Relaxed structures from a DFT study of Sb on Si's site in Si2N2O (Cmc21)

They can include metastable forms and reference structures, such as a clean host or a free molecule. Learned potentials proposed many of the starting structures, and made any amorphous part.

A periodic cell (N64O32SbSi63, charge +1), relaxed in HSE06:
160
Lattice="-4.4433 -8.2584 -9.7141 4.4433 8.2584 -9.7141 13.33 2.7528 0" pbc="T T T"
N 6.397 2.072 -17.757
N 1.939 -0.675 -17.749
N 11.378 2.075 -17.747
O 8.889 1.137 -17.267
O 13.328 3.908 -17.213
Si 1.574 0.834 -16.99
Si 7.32 0.828 -17.005
Si 10.455 0.812 -17.023
Si 11.756 3.589 -17.004
N 10.832 0.648 -15.351
N 2.497 -2.071 -15.327
N 1.97 0.692 -15.319
N 6.972 0.686 -15.328
N 2.509 3.434 -15.323
N 6.382 3.444 -15.332
N 11.373 3.436 -15.312
O 4.483 1.589 -14.886
O 8.858 4.365 -14.908
O 8.884 -1.168 -14.818
O 0.014 -1.122 -14.841
Si 10.407 4.712 -14.664
Si 10.453 -0.86 -14.58
Si 1.592 -0.818 -14.58
Si 7.319 -0.824 -14.565
Si 2.93 1.929 -14.593
Si 6.04 1.929 -14.586
Si 11.763 1.884 -14.643
Si 7.297 4.694 -14.593
N 10.685 4.937 -12.972
N 2.487 -3.433 -12.901
N 6.383 -3.432 -12.889
N 1.961 -0.681 -12.902
N 6.945 -0.674 -12.894
N 10.812 -0.732 -12.898
N 11.416 1.932 -12.949
N 2.676 2.07 -12.898
N 6.401 2.082 -12.91
N 6.99 4.832 -12.905
N 15.291 7.562 -12.886
O 13.551 4.14 -12.505
O -0.006 -4.363 -12.383
O 4.445 -1.599 -12.38
O 8.899 1.155 -12.372
O 4.493 3.983 -12.37
O 8.837 6.771 -12.328
Si 1.744 0.849 -12.16
Si -1.57 -4.71 -12.139
Si 1.569 -4.677 -12.142
Si 2.878 -1.937 -12.144
Si 6.018 -1.92 -12.139
Si 10.443 0.747 -12.126
Si 7.314 0.835 -12.145
Si 2.936 3.603 -12.139
Si 6.051 3.595 -12.15
Sb 11.802 3.632 -12.131
Si 7.277 6.354 -12.139
Si 10.393 6.434 -12.13
N -1.947 -4.838 -10.465
N 1.947 -4.831 -10.472
N 6.927 -4.826 -10.465
N 2.486 -2.079 -10.477
N 6.392 -2.069 -10.468
N 1.991 0.679 -10.48
N 6.948 0.686 -10.476
N 10.849 0.663 -10.457
N 2.52 3.43 -10.477
N 6.414 3.429 -10.478
N 6.903 6.185 -10.47
N 10.856 6.166 -10.484
N 11.382 8.93 -10.473
N 15.276 8.934 -10.465
N 11.37 3.428 -10.279
O 0.001 -6.666 -9.951
O 4.438 -3.894 -9.956
O 0 -1.106 -9.992
O 8.889 -1.148 -9.96
O 8.872 4.389 -9.952
O 13.338 7.089 -9.959
O 4.462 1.608 -9.947
O 4.43 7.118 -9.945
Si -1.571 -6.347 -9.71
Si 1.572 -6.339 -9.713
Si 2.866 -3.586 -9.715
Si 6.01 -3.579 -9.716
Si 10.458 -0.853 -9.698
Si 1.587 -0.825 -9.725
Si 7.316 -0.823 -9.723
Si 2.896 1.931 -9.706
Si 6.033 1.929 -9.715
Si 7.289 4.689 -9.71
Si 5.999 7.435 -9.706
Si 11.773 7.43 -9.71
Si 14.913 7.418 -9.723
Si 16.19 10.185 -9.71
Si 11.767 1.862 -9.631
Si 10.412 4.724 -9.633
N 1.931 -0.678 -8.052
N 6.937 -0.665 -8.056
N 15.284 7.566 -8.052
N -1.95 -6.187 -8.039
N 2.487 -3.43 -8.046
N 6.387 -3.427 -8.041
N 10.832 -0.687 -8.03
N 11.4 2.045 -7.982
N 2.492 2.068 -8.045
N 6.405 2.083 -8.045
N 6.93 4.833 -8.039
N 10.809 4.834 -7.987
N 11.379 7.574 -8.042
O -0.002 -4.359 -7.54
O 4.431 -1.594 -7.546
O 8.89 1.147 -7.53
O 4.443 3.894 -7.53
O 13.318 3.91 -7.529
O 8.879 6.669 -7.528
Si -1.568 -4.682 -7.283
Si 1.569 -4.677 -7.292
Si 2.86 -1.919 -7.295
Si 6.006 -1.901 -7.318
Si 1.562 0.831 -7.289
Si 7.316 0.837 -7.29
Si 10.447 0.808 -7.252
Si 2.874 3.574 -7.287
Si 6.015 3.584 -7.284
Si 11.755 3.582 -7.255
Si 7.308 6.341 -7.285
Si 10.446 6.356 -7.253
N 2.479 -2.059 -5.623
N 6.385 -2.045 -5.649
N 1.939 0.679 -5.619
N 6.948 0.689 -5.618
N 10.813 0.672 -5.585
N 2.501 3.418 -5.615
N 6.386 3.436 -5.613
N 11.373 3.437 -5.592
N 10.819 6.201 -5.589
O 8.884 -1.17 -5.073
O -0.02 -1.15 -5.121
O 4.448 1.592 -5.098
O 8.881 4.359 -5.095
Si 1.547 -0.824 -4.866
Si 7.315 -0.818 -4.865
Si 2.875 1.908 -4.859
Si 6.018 1.927 -4.859
Si 7.31 4.677 -4.858
Si 10.46 -0.844 -4.839
Si 11.745 1.922 -4.846
Si 10.449 4.683 -4.843
N 1.897 -0.687 -3.189
N 6.925 -0.657 -3.192
N 2.502 2.047 -3.185
N 6.397 2.079 -3.187
N 11.386 2.069 -3.173
O 8.895 1.136 -2.672
O 13.319 3.921 -2.657
Si 1.555 0.825 -2.426
Si 7.323 0.845 -2.429
Si 10.467 0.82 -2.424
Si 11.75 3.583 -2.421
N 1.944 0.675 -0.755

A periodic cell (N64O32SbSi63, net moment 1 μB), relaxed in HSE06:
160
Lattice="-4.4433 -8.2584 -9.7141 4.4433 8.2584 -9.7141 13.33 2.7528 0" pbc="T T T"
N 1.934 -0.673 -17.76
N 6.411 2.074 -17.756
N 11.378 2.086 -17.749
O 8.902 1.135 -17.261
O 13.338 3.912 -17.205
Si 1.586 0.834 -16.99
Si 7.333 0.825 -17.005
Si 10.472 0.828 -17.001
Si 11.761 3.594 -16.991
N 2.489 -2.084 -15.334
N 2.032 0.678 -15.34
N 6.998 0.692 -15.324
N 10.854 0.679 -15.33
N 2.514 3.43 -15.325
N 11.376 3.442 -15.317
N 6.406 3.456 -15.338
O 4.523 1.606 -14.941
O 8.874 4.383 -14.915
O 8.903 -1.158 -14.808
O 0.028 -1.116 -14.845
Si 1.602 -0.815 -14.584
Si 7.338 -0.819 -14.561
Si 10.473 -0.828 -14.569
Si 2.974 1.929 -14.607
Si 6.068 1.94 -14.593
Si 11.782 1.926 -14.579
Si 7.32 4.71 -14.601
Si 10.43 4.702 -14.619
O 13.721 4.054 -13.003
N 2.504 -3.451 -12.901
N 6.401 -3.43 -12.892
N 2.041 -0.702 -12.928
N 6.961 -0.667 -12.89
N 10.838 -0.689 -12.894
N 11.448 2.024 -12.901
N 2.813 2.068 -12.899
N 6.409 2.09 -12.911
N 7.006 4.842 -12.914
N 10.697 4.908 -12.947
N 15.295 7.55 -12.885
O 0.002 -4.37 -12.38
O 4.471 -1.624 -12.361
O 8.915 1.165 -12.365
O 4.517 4.047 -12.372
Si 1.782 0.857 -12.265
O 8.843 6.777 -12.297
Si 6.062 3.609 -12.157
Si -1.572 -4.686 -12.142
Si 1.575 -4.687 -12.143
Si 2.901 -1.953 -12.149
Si 6.044 -1.92 -12.137
Si 7.337 0.845 -12.142
Si 10.488 0.823 -12.125
Si 2.973 3.61 -12.147
Si 7.283 6.362 -12.14
Si 10.4 6.388 -12.127
Sb 12.028 3.752 -12.027
N -1.945 -4.842 -10.469
N 1.955 -4.834 -10.472
N 6.907 -4.823 -10.47
N 2.461 -2.069 -10.489
N 6.405 -2.068 -10.467
N 1.938 0.709 -10.546
N 6.948 0.688 -10.474
N 2.533 3.447 -10.486
N 6.39 3.427 -10.479
N 10.852 6.149 -10.465
N 6.85 6.188 -10.487
N 11.388 8.921 -10.466
N 15.268 8.939 -10.467
N 10.852 0.637 -10.449
N 11.147 3.339 -10.251
O 4.431 -3.864 -9.955
O -0.041 -1.059 -9.983
O 4.412 7.145 -9.951
O 0.011 -6.665 -9.948
O 8.886 -1.162 -9.945
O 4.443 1.587 -9.941
O 8.809 4.465 -9.925
O 13.34 7.084 -9.947
Si 1.55 -0.798 -9.764
Si -1.563 -6.346 -9.716
Si 1.583 -6.343 -9.711
Si 2.854 -3.57 -9.72
Si 6.007 -3.569 -9.713
Si 10.458 -0.859 -9.701
Si 7.319 -0.821 -9.716
Si 2.87 1.931 -9.736
Si 6.017 1.923 -9.717
Si 7.236 4.705 -9.709
Si 5.982 7.448 -9.713
Si 11.767 7.41 -9.706
Si 14.915 7.425 -9.721
Si 16.173 10.195 -9.709
Si 11.709 1.874 -9.622
Si 10.367 4.697 -9.623
N 2.476 -3.418 -8.054
N 1.931 -0.659 -8.086
N 6.928 -0.666 -8.052
N 2.461 2.079 -8.07
N 15.291 7.582 -8.05
N -1.943 -6.188 -8.048
N 6.392 -3.425 -8.043
N 10.824 -0.7 -8.026
N 6.399 2.079 -8.045
N 6.891 4.841 -8.037
N 10.78 4.828 -7.969
N 11.379 7.571 -8.035
N 11.409 2.017 -7.946
O 4.43 -1.594 -7.552
O 0.003 -4.364 -7.537
O 8.886 1.136 -7.514
O 4.433 3.87 -7.53
O 13.3 3.912 -7.533
O 8.87 6.673 -7.516
Si -1.567 -4.686 -7.286
Si 1.576 -4.674 -7.293
Si 2.853 -1.903 -7.315
Si 6.004 -1.909 -7.306
Si 1.545 0.838 -7.306
Si 7.31 0.832 -7.284
Si 2.86 3.574 -7.295
Si 6.005 3.577 -7.28
Si 11.735 3.573 -7.259
Si 7.296 6.341 -7.286
Si 10.446 0.793 -7.239
Si 10.439 6.354 -7.247
N 6.387 -2.052 -5.642
N 2.479 -2.047 -5.639
N 1.933 0.69 -5.635
N 6.939 0.68 -5.612
N 10.813 0.662 -5.573
N 2.496 3.431 -5.621
N 6.389 3.426 -5.611
N 11.374 3.435 -5.586
N 10.828 6.209 -5.582
O 8.884 -1.166 -5.073
O -0.017 -1.147 -5.114
O 4.44 1.598 -5.095
O 8.888 4.364 -5.095
Si 1.551 -0.815 -4.875
Si 7.31 -0.83 -4.856
Si 2.865 1.922 -4.866
Si 6.013 1.918 -4.854
Si 7.312 4.673 -4.863
Si 10.46 -0.856 -4.835
Si 11.744 1.919 -4.847
Si 10.457 4.687 -4.844
N 1.916 -0.672 -3.203
N 6.923 -0.673 -3.182
N 2.487 2.07 -3.194
N 6.395 2.066 -3.182
N 11.382 2.063 -3.173
O 8.892 1.124 -2.675
O 13.319 3.909 -2.651
Si 1.562 0.833 -2.433
Si 7.319 0.825 -2.426
Si 10.465 0.81 -2.427
Si 11.749 3.576 -2.422
N 1.95 0.68 -0.764

A periodic cell (N64O32SbSi63, charge -1), relaxed in HSE06:
160
Lattice="-4.4433 -8.2584 -9.7141 4.4433 8.2584 -9.7141 13.33 2.7528 0" pbc="T T T"
N 1.931 -0.679 -17.777
N 6.415 2.07 -17.754
N 11.373 2.092 -17.748
O 8.906 1.131 -17.25
O 13.345 3.907 -17.202
Si 1.596 0.825 -17
Si 7.337 0.819 -17.003
Si 10.481 0.838 -16.978
Si 11.766 3.593 -16.977
N 2.089 0.653 -15.378
N 2.476 -2.091 -15.336
N 7 0.692 -15.322
N 10.865 0.707 -15.309
N 2.507 3.424 -15.331
N 11.379 3.45 -15.314
N 6.412 3.457 -15.338
O 0.034 -1.142 -14.876
O 4.532 1.623 -14.933
O 8.876 4.388 -14.933
O 8.916 -1.147 -14.806
Si 1.593 -0.802 -14.575
Si 7.35 -0.818 -14.56
Si 10.488 -0.801 -14.561
Si 2.974 1.924 -14.613
Si 6.077 1.943 -14.589
Si 7.329 4.714 -14.608
Si 10.435 4.696 -14.591
Si 11.81 1.962 -14.522
O 13.787 3.824 -13.238
N 2.528 -3.476 -12.897
N 6.418 -3.432 -12.897
N 2.123 -0.738 -12.948
N 6.981 -0.666 -12.886
N 10.858 -0.66 -12.891
N 2.808 2.067 -12.905
N 6.424 2.09 -12.909
N 11.501 2.086 -12.853
N 7.002 4.847 -12.922
N 10.677 4.904 -12.938
N 15.294 7.546 -12.886
O 0.011 -4.376 -12.38
O 8.937 1.174 -12.361
O 4.516 4.042 -12.38
O 4.502 -1.653 -12.331
Si 1.773 0.819 -12.33
O 8.829 6.797 -12.277
Si 2.971 3.6 -12.151
Si 6.063 3.609 -12.162
Si -1.57 -4.669 -12.147
Si 1.582 -4.696 -12.142
Si 2.931 -1.978 -12.145
Si 6.076 -1.925 -12.133
Si 7.366 0.851 -12.138
Si 10.533 0.883 -12.123
Si 7.275 6.366 -12.143
Si 10.384 6.367 -12.124
Sb 12.176 3.913 -11.934
N 1.943 0.701 -10.587
N -1.94 -4.845 -10.476
N 1.961 -4.843 -10.47
N 6.894 -4.825 -10.475
N 2.45 -2.078 -10.493
N 6.428 -2.073 -10.463
N 6.956 0.688 -10.473
N 2.533 3.45 -10.488
N 6.376 3.425 -10.48
N 10.828 6.145 -10.452
N 6.804 6.185 -10.505
N 11.39 8.914 -10.462
N 15.261 8.938 -10.467
N 10.868 0.623 -10.448
N 11.028 3.297 -10.254
O -0.059 -1.025 -9.977
O 4.397 7.161 -9.956
O 0.014 -6.669 -9.949
O 4.43 -3.852 -9.948
O 8.893 -1.168 -9.938
O 4.439 1.581 -9.938
O 8.769 4.525 -9.915
O 13.336 7.085 -9.932
Si 1.533 -0.791 -9.786
Si 2.857 1.92 -9.758
Si 1.588 -6.351 -9.709
Si -1.56 -6.346 -9.724
Si 2.849 -3.57 -9.718
Si 6.01 -3.567 -9.708
Si 10.468 -0.856 -9.708
Si 7.33 -0.82 -9.711
Si 6.013 1.918 -9.718
Si 7.202 4.716 -9.709
Si 11.754 7.393 -9.704
Si 14.91 7.424 -9.716
Si 5.968 7.452 -9.722
Si 16.157 10.197 -9.706
Si 11.673 1.903 -9.634
Si 10.34 4.664 -9.626
N -1.943 -6.19 -8.06
N 2.47 -3.419 -8.054
N 1.93 -0.654 -8.102
N 2.446 2.081 -8.087
N 6.399 -3.426 -8.042
N 6.927 -0.668 -8.05
N 10.822 -0.708 -8.026
N 6.401 2.075 -8.046
N 6.865 4.845 -8.038
N 10.76 4.821 -7.962
N 11.374 7.567 -8.03
N 15.295 7.592 -8.045
N 11.424 2.003 -7.933
O 4.429 -1.598 -7.561
O 0.003 -4.373 -7.534
O 8.887 1.129 -7.507
O 4.427 3.851 -7.531
O 13.29 3.917 -7.532
O 8.862 6.674 -7.503
Si -1.571 -4.692 -7.291
Si 1.577 -4.678 -7.291
Si 2.849 -1.898 -7.325
Si 6.004 -1.914 -7.301
Si 1.535 0.839 -7.319
Si 7.311 0.828 -7.281
Si 2.851 3.572 -7.301
Si 6 3.572 -7.278
Si 11.723 3.567 -7.266
Si 7.285 6.34 -7.282
Si 10.452 0.788 -7.242
Si 10.432 6.347 -7.246
N 6.382 -2.054 -5.64
N 2.477 -2.042 -5.648
N 1.93 0.696 -5.646
N 6.935 0.675 -5.609
N 10.81 0.655 -5.571
N 2.493 3.439 -5.625
N 6.392 3.419 -5.611
N 11.373 3.432 -5.587
N 10.836 6.211 -5.58
O 8.878 -1.167 -5.066
O -0.018 -1.148 -5.115
O 4.434 1.6 -5.095
O 8.892 4.369 -5.098
Si 1.55 -0.81 -4.884
Si 2.858 1.931 -4.873
Si 6.011 1.913 -4.852
Si 11.74 1.915 -4.851
Si 7.312 4.675 -4.867
Si 10.455 -0.863 -4.837
Si 7.3 -0.839 -4.849
Si 10.462 4.688 -4.847
N 1.917 -0.664 -3.215
N 6.913 -0.68 -3.176
N 2.48 2.083 -3.201
N 6.39 2.054 -3.179
N 11.38 2.057 -3.174
O 8.888 1.116 -2.676
O 13.319 3.903 -2.647
Si 1.565 0.839 -2.441
Si 7.313 0.811 -2.423
Si 10.461 0.804 -2.429
Si 11.749 3.569 -2.423
N 1.953 0.681 -0.773

A periodic cell (N64O32SbSi63, charge +1), relaxed in DD-r2SCAN (31.1% exact exchange):
160
Lattice="-4.4162 -8.2106 -9.6588 4.4162 8.2106 -9.6588 13.2486 2.7369 0" pbc="T T T"
N 6.353 2.057 -17.653
N 1.922 -0.674 -17.645
N 11.314 2.06 -17.642
O 8.836 1.132 -17.171
O 13.247 3.887 -17.116
Si 1.564 0.829 -16.892
Si 7.277 0.823 -16.907
Si 10.391 0.807 -16.925
Si 11.685 3.568 -16.905
N 10.761 0.646 -15.26
N 2.488 -2.058 -15.237
N 1.954 0.689 -15.229
N 6.937 0.684 -15.237
N 2.5 3.415 -15.233
N 6.339 3.425 -15.242
N 11.309 3.417 -15.221
O 0.015 -1.119 -14.76
O 4.457 1.576 -14.804
O 8.804 4.337 -14.826
O 8.83 -1.166 -14.736
Si 11.692 1.871 -14.558
Si 10.343 4.684 -14.579
Si 10.39 -0.857 -14.496
Si 1.582 -0.815 -14.496
Si 7.276 -0.821 -14.48
Si 2.915 1.916 -14.508
Si 6.003 1.916 -14.502
Si 7.254 4.665 -14.508
N 11.353 1.92 -12.872
N 10.617 4.905 -12.895
N 2.478 -3.416 -12.825
N 6.339 -3.414 -12.812
N 1.944 -0.679 -12.826
N 6.909 -0.673 -12.817
N 10.742 -0.73 -12.822
N 2.666 2.055 -12.822
N 6.358 2.067 -12.833
N 6.954 4.801 -12.829
N 15.194 7.515 -12.81
O 13.468 4.11 -12.43
O -0.005 -4.336 -12.315
O 4.418 -1.587 -12.311
O 8.846 1.15 -12.305
O 4.467 3.963 -12.302
O 8.783 6.734 -12.26
Si -1.559 -4.683 -12.069
Si 1.559 -4.65 -12.072
Si 2.862 -1.926 -12.074
Si 5.981 -1.909 -12.069
Si 10.381 0.743 -12.057
Si 1.734 0.845 -12.09
Si 7.272 0.83 -12.075
Si 2.921 3.582 -12.069
Si 6.014 3.575 -12.079
Sb 11.731 3.611 -12.061
Si 7.234 6.317 -12.068
Si 10.329 6.396 -12.06
N -1.929 -4.809 -10.403
N 1.931 -4.802 -10.409
N 6.89 -4.797 -10.402
N 2.476 -2.066 -10.414
N 6.349 -2.055 -10.405
N 1.975 0.676 -10.418
N 6.913 0.684 -10.414
N 10.78 0.661 -10.395
N 2.511 3.412 -10.415
N 6.371 3.411 -10.416
N 6.867 6.15 -10.408
N 10.784 6.132 -10.422
N 11.319 8.879 -10.41
N 15.178 8.884 -10.402
N 11.307 3.411 -10.22
O 0.002 -6.63 -9.896
O 4.412 -3.874 -9.901
O 0 -1.102 -9.936
O 8.836 -1.144 -9.905
O 4.436 1.596 -9.893
O 8.819 4.36 -9.897
O 13.257 7.044 -9.904
O 4.403 7.073 -9.89
Si -1.56 -6.312 -9.653
Si 1.562 -6.304 -9.657
Si 2.85 -3.566 -9.658
Si 5.973 -3.559 -9.66
Si 1.577 -0.821 -9.669
Si 7.274 -0.82 -9.667
Si 5.997 1.916 -9.659
Si 7.247 4.66 -9.654
Si 11.703 7.385 -9.654
Si 14.822 7.374 -9.667
Si 16.092 10.125 -9.654
Si 10.395 -0.85 -9.642
Si 2.88 1.918 -9.65
Si 11.697 1.852 -9.575
Si 10.349 4.695 -9.577
Si 5.962 7.391 -9.649
N -1.933 -6.154 -7.991
N 2.478 -3.412 -7.997
N 6.343 -3.41 -7.992
N 1.915 -0.677 -8.003
N 6.901 -0.664 -8.008
N 10.761 -0.686 -7.982
N 2.483 2.053 -7.996
N 6.361 2.069 -7.996
N 6.895 4.803 -7.991
N 11.315 7.527 -7.993
N 15.186 7.519 -8.003
N 11.336 2.031 -7.934
N 10.738 4.803 -7.938
O -0.001 -4.333 -7.5
O 4.404 -1.583 -7.505
O 8.837 1.142 -7.49
O 4.417 3.873 -7.49
O 13.237 3.889 -7.488
O 8.826 6.632 -7.488
Si 2.844 -1.908 -7.253
Si 5.969 -1.89 -7.275
Si -1.557 -4.655 -7.24
Si 1.56 -4.65 -7.25
Si 1.553 0.826 -7.247
Si 7.274 0.833 -7.248
Si 10.384 0.804 -7.209
Si 2.858 3.552 -7.244
Si 5.979 3.563 -7.242
Si 11.684 3.562 -7.212
Si 7.265 6.304 -7.242
Si 10.382 6.319 -7.21
N 2.47 -2.046 -5.588
N 6.342 -2.032 -5.613
N 1.922 0.676 -5.584
N 6.913 0.686 -5.583
N 2.492 3.399 -5.58
N 6.342 3.418 -5.578
N 11.31 3.418 -5.557
N 10.748 6.166 -5.554
N 10.742 0.669 -5.55
O -0.02 -1.146 -5.095
O 4.422 1.579 -5.072
O 8.828 4.33 -5.068
O 8.831 -1.167 -5.047
Si 1.537 -0.821 -4.837
Si 7.272 -0.814 -4.837
Si 10.396 -0.841 -4.81
Si 2.859 1.895 -4.83
Si 5.981 1.914 -4.83
Si 11.674 1.909 -4.817
Si 7.267 4.648 -4.829
Si 10.385 4.654 -4.814
N 1.88 -0.686 -3.168
N 6.888 -0.657 -3.171
N 2.493 2.032 -3.164
N 6.354 2.064 -3.166
N 11.322 2.054 -3.152
O 8.842 1.13 -2.659
O 13.238 3.901 -2.644
Si 1.545 0.82 -2.411
Si 7.28 0.839 -2.415
Si 10.403 0.815 -2.409
Si 11.68 3.562 -2.406
N 1.927 0.672 -0.748

A periodic cell (N64O32SbSi63, net moment 1 μB), relaxed in DD-r2SCAN (31.1% exact exchange):
160
Lattice="-4.4162 -8.2106 -9.6588 4.4162 8.2106 -9.6588 13.2486 2.7369 0" pbc="T T T"
N 1.916 -0.675 -17.656
N 6.366 2.057 -17.65
N 11.314 2.069 -17.643
O 8.848 1.129 -17.162
O 13.257 3.889 -17.107
Si 1.576 0.826 -16.892
Si 7.29 0.818 -16.905
Si 10.408 0.822 -16.9
Si 11.691 3.571 -16.891
N 2.018 0.671 -15.251
N 2.481 -2.075 -15.245
N 6.96 0.687 -15.233
N 10.783 0.677 -15.236
N 2.503 3.408 -15.235
N 6.362 3.435 -15.246
N 11.312 3.422 -15.225
O 4.495 1.593 -14.853
O 0.029 -1.115 -14.763
O 8.82 4.353 -14.826
O 8.85 -1.156 -14.725
Si 1.593 -0.816 -14.5
Si 7.295 -0.818 -14.476
Si 10.409 -0.825 -14.483
Si 2.956 1.914 -14.523
Si 6.031 1.925 -14.507
Si 11.714 1.914 -14.49
Si 7.276 4.679 -14.515
Si 10.367 4.67 -14.531
N 2.028 -0.706 -12.853
O 13.629 3.999 -12.941
N 10.634 4.874 -12.867
N 2.496 -3.438 -12.824
N 6.357 -3.415 -12.815
N 6.926 -0.668 -12.813
N 10.769 -0.686 -12.816
N 11.391 2.015 -12.817
N 2.789 2.051 -12.824
N 6.366 2.072 -12.833
N 6.965 4.809 -12.836
N 15.194 7.501 -12.808
O 0.003 -4.345 -12.312
O 4.445 -1.615 -12.291
O 8.863 1.161 -12.297
O 4.486 4.017 -12.306
Si 1.767 0.844 -12.197
O 8.788 6.734 -12.231
Si -1.561 -4.66 -12.071
Si 1.565 -4.662 -12.071
Si 2.887 -1.946 -12.078
Si 6.009 -1.911 -12.065
Si 7.296 0.839 -12.07
Si 10.426 0.821 -12.053
Si 2.952 3.585 -12.076
Si 6.022 3.585 -12.086
Si 7.237 6.323 -12.069
Si 10.334 6.349 -12.054
Sb 11.96 3.737 -11.953
N 1.918 0.704 -10.486
N -1.927 -4.815 -10.406
N 1.938 -4.808 -10.408
N 6.869 -4.796 -10.407
N 2.45 -2.059 -10.426
N 6.362 -2.057 -10.403
N 10.78 0.632 -10.386
N 6.911 0.683 -10.411
N 2.522 3.426 -10.423
N 6.34 3.406 -10.415
N 10.774 6.114 -10.399
N 6.812 6.151 -10.424
N 11.324 8.868 -10.402
N 15.168 8.886 -10.403
N 11.08 3.318 -10.194
O 0.011 -6.632 -9.893
O 4.403 -3.846 -9.899
O 8.832 -1.162 -9.89
O -0.042 -1.059 -9.925
O 4.413 1.57 -9.886
O 8.752 4.431 -9.871
O 13.258 7.037 -9.891
O 4.384 7.098 -9.897
Si -1.553 -6.313 -9.659
Si 1.573 -6.31 -9.653
Si 2.837 -3.553 -9.662
Si 5.97 -3.552 -9.655
Si 1.538 -0.797 -9.707
Si 7.275 -0.82 -9.658
Si 2.851 1.915 -9.68
Si 5.977 1.907 -9.66
Si 7.189 4.673 -9.652
Si 5.944 7.401 -9.656
Si 14.821 7.378 -9.663
Si 16.073 10.132 -9.651
Si 10.393 -0.858 -9.644
Si 11.636 1.86 -9.565
Si 10.299 4.665 -9.567
Si 11.694 7.363 -9.648
N -1.926 -6.158 -7.999
N 2.466 -3.403 -8.004
N 6.348 -3.41 -7.992
N 1.914 -0.659 -8.037
N 6.891 -0.668 -8.002
N 10.752 -0.701 -7.976
N 2.448 2.063 -8.021
N 6.353 2.061 -7.996
N 6.852 4.807 -7.989
N 11.315 7.522 -7.984
N 15.192 7.535 -7.999
N 11.342 2.002 -7.898
N 10.706 4.794 -7.92
O 0.002 -4.34 -7.494
O 4.402 -1.586 -7.511
O 8.83 1.13 -7.472
O 4.405 3.846 -7.489
O 13.216 3.888 -7.493
O 8.816 6.633 -7.476
Si 2.836 -1.893 -7.271
Si 5.966 -1.9 -7.261
Si 1.533 0.831 -7.263
Si 2.842 3.551 -7.252
Si -1.557 -4.661 -7.243
Si 1.566 -4.649 -7.249
Si 7.265 0.824 -7.241
Si 10.38 0.786 -7.197
Si 11.662 3.55 -7.215
Si 5.967 3.553 -7.237
Si 7.252 6.301 -7.244
Si 10.374 6.314 -7.204
N 2.469 -2.035 -5.603
N 6.341 -2.041 -5.604
N 1.914 0.686 -5.6
N 6.901 0.675 -5.576
N 2.486 3.411 -5.585
N 6.344 3.404 -5.576
N 11.31 3.414 -5.551
N 10.74 0.657 -5.538
N 10.757 6.172 -5.547
O -0.018 -1.147 -5.087
O 4.411 1.582 -5.067
O 8.834 4.332 -5.068
O 8.828 -1.166 -5.046
Si 10.393 -0.856 -4.806
Si 1.54 -0.814 -4.846
Si 7.265 -0.829 -4.825
Si 2.847 1.907 -4.837
Si 5.974 1.902 -4.824
Si 11.672 1.903 -4.817
Si 7.269 4.64 -4.834
Si 10.393 4.656 -4.814
N 1.898 -0.673 -3.182
N 6.886 -0.675 -3.159
N 6.349 2.048 -3.16
N 11.318 2.045 -3.151
N 2.476 2.054 -3.172
O 8.837 1.117 -2.662
O 13.237 3.886 -2.637
Si 1.551 0.827 -2.417
Si 7.274 0.818 -2.41
Si 10.399 0.803 -2.411
Si 11.678 3.553 -2.406
N 1.933 0.675 -0.756
